Relaxed crystal structures

Sc8CN3 (R-3m), relaxed in r2SCAN:
{"group": "R-3m", "cell": {"a": 6.489, "c": 16.127}, "sites": [["Sc", "6c", 0, 0, 0.2579], ["Sc", "18h", 0.1657, 0.8343, 0.5906], ["C", "3a", 0, 0, 0], ["N", "9e", 0.5, 0, 0]]}

Sc10Pb4N3 (I4/mmm), relaxed in r2SCAN:
{"group": "I4/mmm", "cell": {"a": 4.448, "c": 32.906}, "sites": [["Sc", "4c", 0, 0.5, 0], ["Sc", "4e", 0, 0, 0.068], ["Sc", "4e", 0, 0, 0.2046], ["Sc", "8g", 0, 0.5, 0.1361], ["Pb", "4e", 0, 0, 0.2971], ["Pb", "4e", 0, 0, 0.4319], ["N", "2a", 0, 0, 0], ["N", "4e", 0, 0, 0.1365]]}
